Relaxed structures from a DFT study of Al(CH3)F adsorbed on Rh(111)

They can include metastable forms and reference structures, such as a clean host or a free molecule. Learned potentials proposed many of the starting structures, and made any amorphous part.

A slab (AlCFH3Rh64), relaxed in rev-vdW-DF2 with the first 32 atoms held:
70
Lattice="10.7803 0 0 -5.3901 9.336 0 0 0 25" pbc="T T F"
Rh 0 1.556 6
Rh 2.695 1.556 6
Rh 5.39 1.556 6
Rh 8.085 1.556 6
Rh -1.347 3.89 6
Rh 1.347 3.89 6
Rh 4.043 3.89 6
Rh 6.738 3.89 6
Rh -2.695 6.224 6
Rh 0 6.224 6
Rh 2.695 6.224 6
Rh 5.39 6.224 6
Rh -4.043 8.558 6
Rh -1.348 8.558 6
Rh 1.348 8.558 6
Rh 4.043 8.558 6
Rh 1.347 0.778 8.2
Rh 4.043 0.778 8.2
Rh 6.738 0.778 8.2
Rh 9.433 0.778 8.2
Rh 0 3.112 8.2
Rh 2.695 3.112 8.2
Rh 5.39 3.112 8.2
Rh 8.085 3.112 8.2
Rh -1.347 5.446 8.2
Rh 1.347 5.446 8.2
Rh 4.043 5.446 8.2
Rh 6.738 5.446 8.2
Rh -2.695 7.78 8.2
Rh 0 7.78 8.2
Rh 2.695 7.78 8.2
Rh 5.39 7.78 8.2
Rh 2.689 0.004 10.361
Rh 5.386 0.002 10.365
Rh 8.082 0.007 10.365
Rh 10.766 0.008 10.359
Rh -1.352 2.345 10.401
Rh 1.34 2.344 10.353
Rh 4.04 2.338 10.366
Rh 6.737 2.347 10.357
Rh -2.685 4.658 10.38
Rh -0.01 4.659 10.38
Rh 2.685 4.671 10.368
Rh 5.392 4.671 10.37
Rh -4.04 7.001 10.364
Rh -1.35 7 10.365
Rh 1.328 6.999 10.396
Rh 4.033 7.015 10.369
Rh 8.019 1.549 12.549
Rh 2.697 1.559 12.529
Rh 5.378 1.56 12.53
Rh 1.389 3.874 12.526
Rh 4.042 3.896 12.531
Rh 6.711 3.901 12.539
Rh 2.708 6.231 12.531
Rh 5.377 6.238 12.53
Rh -2.749 6.251 12.515
Rh -4.056 8.565 12.529
Rh -1.362 8.579 12.522
Rh 1.338 8.566 12.535
Rh 4.034 8.563 12.542
Rh 0.055 1.536 12.557
Rh 0.009 6.232 12.585
Rh -1.335 3.959 12.718
Al 9.4 2.117 14.432
C -0.79 5.099 14.441
H -0.242 6.133 14.419
H -1.713 5.353 14.987
H -0.117 4.523 15.094
F 9.446 2.186 16.09

A slab (AlCFH3Rh64), relaxed in rev-vdW-DF2 with the first 32 atoms held:
70
Lattice="10.7803 0 0 -5.3901 9.336 0 0 0 25" pbc="T T F"
Rh 0 1.556 6
Rh 2.695 1.556 6
Rh 5.39 1.556 6
Rh 8.085 1.556 6
Rh -1.347 3.89 6
Rh 1.347 3.89 6
Rh 4.043 3.89 6
Rh 6.738 3.89 6
Rh -2.695 6.224 6
Rh 0 6.224 6
Rh 2.695 6.224 6
Rh 5.39 6.224 6
Rh -4.043 8.558 6
Rh -1.348 8.558 6
Rh 1.348 8.558 6
Rh 4.043 8.558 6
Rh 1.347 0.778 8.2
Rh 4.043 0.778 8.2
Rh 6.738 0.778 8.2
Rh 9.433 0.778 8.2
Rh 0 3.112 8.2
Rh 2.695 3.112 8.2
Rh 5.39 3.112 8.2
Rh 8.085 3.112 8.2
Rh -1.347 5.446 8.2
Rh 1.347 5.446 8.2
Rh 4.043 5.446 8.2
Rh 6.738 5.446 8.2
Rh -2.695 7.78 8.2
Rh 0 7.78 8.2
Rh 2.695 7.78 8.2
Rh 5.39 7.78 8.2
Rh 2.693 0.009 10.37
Rh 5.384 0.007 10.368
Rh 8.081 0.001 10.363
Rh 10.776 0.002 10.368
Rh -1.351 2.338 10.363
Rh 1.352 2.336 10.358
Rh 6.729 2.339 10.359
Rh 4.033 2.356 10.388
Rh 0.003 4.675 10.36
Rh 2.694 4.669 10.397
Rh 5.366 4.665 10.388
Rh 8.076 4.67 10.368
Rh -1.346 7.001 10.372
Rh 1.343 6.996 10.36
Rh 4.044 6.997 10.358
Rh 6.729 6.999 10.37
Rh 2.679 1.547 12.53
Rh 5.387 1.54 12.524
Rh -0.013 1.556 12.533
Rh 8.08 1.559 12.523
Rh -1.355 3.893 12.531
Rh 6.75 3.9 12.524
Rh -2.701 6.229 12.534
Rh -0.013 6.232 12.541
Rh 5.39 6.243 12.53
Rh -4.046 8.56 12.534
Rh -1.355 8.561 12.534
Rh 1.341 8.562 12.531
Rh 4.037 8.569 12.533
Rh 1.29 3.86 12.552
Rh 2.692 6.289 12.553
Rh 4.08 3.869 12.755
Al 2.512 4.772 14.46
H 5.448 3.09 14.813
C 4.492 3.636 14.872
H 4.71 4.553 15.448
H 3.813 2.985 15.45
F 2.127 4.994 16.061

A slab (AlCFH3Rh64), relaxed in rev-vdW-DF2 with the first 32 atoms held:
70
Lattice="10.7803 0 0 -5.3901 9.336 0 0 0 25" pbc="T T F"
Rh 0 1.556 6
Rh 2.695 1.556 6
Rh 5.39 1.556 6
Rh 8.085 1.556 6
Rh -1.347 3.89 6
Rh 1.347 3.89 6
Rh 4.043 3.89 6
Rh 6.738 3.89 6
Rh -2.695 6.224 6
Rh 0 6.224 6
Rh 2.695 6.224 6
Rh 5.39 6.224 6
Rh -4.043 8.558 6
Rh -1.348 8.558 6
Rh 1.348 8.558 6
Rh 4.043 8.558 6
Rh 1.347 0.778 8.2
Rh 4.043 0.778 8.2
Rh 6.738 0.778 8.2
Rh 9.433 0.778 8.2
Rh 0 3.112 8.2
Rh 2.695 3.112 8.2
Rh 5.39 3.112 8.2
Rh 8.085 3.112 8.2
Rh -1.347 5.446 8.2
Rh 1.347 5.446 8.2
Rh 4.043 5.446 8.2
Rh 6.738 5.446 8.2
Rh -2.695 7.78 8.2
Rh 0 7.78 8.2
Rh 2.695 7.78 8.2
Rh 5.39 7.78 8.2
Rh 1.347 2.337 10.348
Rh 6.728 2.337 10.347
Rh 2.681 0.003 10.366
Rh 5.395 0.001 10.366
Rh 8.093 0 10.392
Rh 4.037 2.334 10.369
Rh 9.427 2.326 10.376
Rh -0.009 4.664 10.37
Rh 2.69 4.672 10.369
Rh 5.383 4.673 10.371
Rh 8.083 4.665 10.368
Rh -1.354 7.004 10.362
Rh 1.348 7.008 10.365
Rh 4.037 7.019 10.383
Rh 6.726 7.009 10.364
Rh 5.371 9.334 10.39
Rh 0.03 1.57 12.549
Rh 2.688 1.56 12.53
Rh 5.376 1.559 12.53
Rh -1.357 3.897 12.55
Rh 1.339 3.887 12.533
Rh 4.033 3.889 12.533
Rh 6.728 3.891 12.528
Rh -2.699 6.223 12.529
Rh -0.013 6.225 12.528
Rh 2.674 6.214 12.52
Rh 5.396 6.213 12.525
Rh -4.033 8.554 12.537
Rh -1.356 8.56 12.526
Rh 1.318 8.556 12.538
Rh 8.032 1.578 12.555
Rh 4.038 8.524 12.752
Al 9.422 0.99 14.481
H 4.016 6.969 14.808
C 4.026 8.069 14.88
H 3.124 8.333 15.461
H 4.931 8.318 15.462
F 9.424 1.456 16.075

A slab (AlCFH3Rh64), relaxed in rev-vdW-DF2 with the first 32 atoms held:
70
Lattice="10.7803 0 0 -5.3901 9.336 0 0 0 25" pbc="T T F"
Rh 0 1.556 6
Rh 2.695 1.556 6
Rh 5.39 1.556 6
Rh 8.085 1.556 6
Rh -1.347 3.89 6
Rh 1.347 3.89 6
Rh 4.043 3.89 6
Rh 6.738 3.89 6
Rh -2.695 6.224 6
Rh 0 6.224 6
Rh 2.695 6.224 6
Rh 5.39 6.224 6
Rh -4.043 8.558 6
Rh -1.348 8.558 6
Rh 1.348 8.558 6
Rh 4.043 8.558 6
Rh 1.347 0.778 8.2
Rh 4.043 0.778 8.2
Rh 6.738 0.778 8.2
Rh 9.433 0.778 8.2
Rh 0 3.112 8.2
Rh 2.695 3.112 8.2
Rh 5.39 3.112 8.2
Rh 8.085 3.112 8.2
Rh -1.347 5.446 8.2
Rh 1.347 5.446 8.2
Rh 4.043 5.446 8.2
Rh 6.738 5.446 8.2
Rh -2.695 7.78 8.2
Rh 0 7.78 8.2
Rh 2.695 7.78 8.2
Rh 5.39 7.78 8.2
Rh 2.693 0.001 10.358
Rh 5.381 0.012 10.379
Rh 8.078 0.004 10.365
Rh 10.777 0.003 10.365
Rh 1.342 2.341 10.358
Rh 4.032 2.34 10.386
Rh 6.723 2.336 10.379
Rh 9.429 2.337 10.367
Rh -0.001 4.668 10.372
Rh 2.686 4.669 10.358
Rh 5.388 4.67 10.358
Rh 8.079 4.67 10.367
Rh -1.353 7.006 10.367
Rh 1.343 7.004 10.367
Rh 4.038 7.004 10.365
Rh 6.732 7.005 10.371
Rh -0.005 1.56 12.533
Rh 8.09 1.562 12.529
Rh -1.356 3.894 12.534
Rh 1.338 3.895 12.539
Rh 6.736 3.903 12.529
Rh -2.701 6.227 12.532
Rh -0.007 6.229 12.534
Rh 2.689 6.227 12.533
Rh 5.382 6.229 12.536
Rh -4.051 8.563 12.535
Rh -1.36 8.553 12.529
Rh 1.345 8.551 12.529
Rh 4.036 8.562 12.529
Rh 2.658 1.541 12.556
Rh 5.407 1.546 12.58
Rh 4.037 3.929 12.556
Al 3.684 2.54 14.638
F 5.157 1.692 14.967
H 1.778 3.622 15.978
C 2.71 3.102 16.24
H 3.336 3.78 16.841
H 2.463 2.224 16.857

A slab (AlCFH3Rh64), relaxed in rev-vdW-DF2 with the first 32 atoms held:
70
Lattice="10.7803 0 0 -5.3901 9.336 0 0 0 25" pbc="T T F"
Rh 0 1.556 6
Rh 2.695 1.556 6
Rh 5.39 1.556 6
Rh 8.085 1.556 6
Rh -1.347 3.89 6
Rh 1.347 3.89 6
Rh 4.043 3.89 6
Rh 6.738 3.89 6
Rh -2.695 6.224 6
Rh 0 6.224 6
Rh 2.695 6.224 6
Rh 5.39 6.224 6
Rh -4.043 8.558 6
Rh -1.348 8.558 6
Rh 1.348 8.558 6
Rh 4.043 8.558 6
Rh 1.347 0.778 8.2
Rh 4.043 0.778 8.2
Rh 6.738 0.778 8.2
Rh 9.433 0.778 8.2
Rh 0 3.112 8.2
Rh 2.695 3.112 8.2
Rh 5.39 3.112 8.2
Rh 8.085 3.112 8.2
Rh -1.347 5.446 8.2
Rh 1.347 5.446 8.2
Rh 4.043 5.446 8.2
Rh 6.738 5.446 8.2
Rh -2.695 7.78 8.2
Rh 0 7.78 8.2
Rh 2.695 7.78 8.2
Rh 5.39 7.78 8.2
Rh 9.425 2.341 10.348
Rh 6.734 7.001 10.348
Rh 0.004 0.009 10.376
Rh 2.688 0.018 10.39
Rh 5.378 0.007 10.364
Rh 8.087 0.004 10.368
Rh 1.351 2.327 10.392
Rh 4.025 2.33 10.383
Rh 6.729 2.338 10.371
Rh -2.698 4.673 10.369
Rh 0.001 4.663 10.366
Rh 2.689 4.665 10.365
Rh 5.384 4.67 10.369
Rh -1.357 7.013 10.366
Rh 1.342 7.006 10.362
Rh 4.041 7.012 10.37
Rh 5.403 1.556 12.525
Rh 8.08 1.564 12.528
Rh -1.357 3.901 12.53
Rh 1.334 3.916 12.538
Rh 4.041 3.913 12.52
Rh 6.733 3.899 12.533
Rh -2.702 6.228 12.53
Rh -0.006 6.231 12.526
Rh 2.688 6.235 12.528
Rh 5.388 6.233 12.533
Rh -4.039 8.525 12.548
Rh -1.339 8.552 12.537
Rh 1.347 8.561 12.529
Rh 4.031 8.563 12.55
Rh -0.046 1.591 12.556
Rh 2.722 1.577 12.752
Al 1.158 0.682 14.481
H 4.017 2.436 14.808
C 3.102 1.826 14.88
H 3.385 0.923 15.448
H 2.398 2.436 15.476
F 0.762 0.432 16.075
